Relaxed structures: Pm-3m SrTl(110) on F-43m TiNiSn(110)

1 cell of SrTl(110) on 1 of TiNiSn(110), with [001] along [1-10]; the film is strained by +3.3% and +3.3% in the plane and −1.6% along its normal. The learned potential PET-MAD placed the film on the substrate, for up to three pairs of terminations. DFT then relaxed up to 6 Å on each side of the interface, with the rest of the substrate held and the rest of the film rigid, and the same atoms of each slab alone.

The interface (11 Ni, 11 Sn, 5 Sr, 11 Ti and 5 Tl atoms), relaxed in r2SCAN+rVV10:
43
Lattice="4.1671 0 0 0 5.8931 0 0 0 48" pbc="T T F"
Sn 0.001 2.871 6.697
Ni 2.085 4.353 6.972
Ti 0.001 5.792 6.984
Ni 0 1.463 8.92
Ti 2.086 2.945 8.889
Sn 2.084 0.012 8.959
Ti 0.001 0.003 11.018
Sn 0 2.948 10.996
Ni 2.084 4.418 11.015
Sn 2.084 0 13.081
Ni 0 1.473 13.081
Ti 2.084 2.947 13.081
Ti 0 0 15.164
Sn 0 2.947 15.164
Ni 2.084 4.42 15.164
Sn 2.084 0 17.248
Ni 0 1.473 17.248
Ti 2.084 2.947 17.248
Ti 0 0 19.331
Sn 0 2.947 19.331
Ni 2.084 4.42 19.331
Sn 2.084 0 21.415
Ni 0 1.473 21.415
Ti 2.084 2.947 21.415
Sn 0 2.95 23.492
Ni 2.084 4.419 23.502
Ti 0 5.887 23.492
Ni 0.001 1.452 25.533
Sn 2.084 0.007 25.566
Ti 2.084 2.964 25.603
Ti 0 5.818 27.54
Sn 0.001 2.853 27.675
Ni 2.084 4.497 27.75
Sr 2.089 1.663 29.973
Tl 0.015 4.689 30.163
Tl 0.015 1.912 32.823
Sr 2.101 4.773 32.9
Sr 2.1 1.738 35.691
Tl 0.016 4.684 35.691
Sr 2.1 4.684 38.457
Tl 0.017 1.737 38.6
Tl 0.014 4.702 41.23
Sr 2.096 1.747 41.37

The slab of F-43m TiNiSn(110) alone (11 Ni, 11 Sn and 11 Ti atoms), relaxed in r2SCAN+rVV10:
33
Lattice="4.1671 0 0 0 5.8931 0 0 0 34.56" pbc="T T F"
Sn 0.001 2.871 6.729
Ni 2.085 4.353 7.004
Ti 0.001 5.792 7.016
Ti 2.086 2.945 8.921
Sn 2.084 0.012 8.991
Ni 0 1.463 8.952
Ti 0.001 0.003 11.05
Sn 0 2.948 11.028
Ni 2.084 4.418 11.047
Sn 2.084 0 13.112
Ni 0 1.473 13.112
Ti 2.084 2.947 13.112
Ti 0 0 15.196
Sn 0 2.947 15.196
Ni 2.084 4.42 15.196
Sn 2.084 0 17.279
Ni 0 1.473 17.279
Ti 2.084 2.947 17.279
Ti 0 0 19.363
Sn 0 2.947 19.363
Ni 2.084 4.42 19.363
Sn 2.084 0 21.447
Ni 0 1.473 21.447
Ti 2.084 2.947 21.447
Sn 0 2.936 23.542
Ni 2.084 4.416 23.514
Ti 0 5.878 23.516
Sn 2.084 0.026 25.557
Ni 0 1.443 25.625
Ti 2.083 2.966 25.656
Ni 2.084 4.393 27.543
Ti 0 5.803 27.552
Sn 0 2.834 27.86

The strained slab of Pm-3m SrTl(110) alone (5 Sr and 5 Tl atoms), relaxed in r2SCAN+rVV10:
10
Lattice="4.1671 0 0 0 5.8931 0 0 0 25.6" pbc="T T F"
Sr 2.109 1.685 7.101
Tl 0.027 4.635 7.181
Tl 0.025 1.669 9.876
Sr 2.11 4.618 9.984
Sr 2.107 1.672 12.8
Tl 0.024 4.618 12.8
Sr 2.107 4.618 15.566
Tl 0.024 1.671 15.709
Tl 0.022 4.637 18.339
Sr 2.104 1.681 18.479
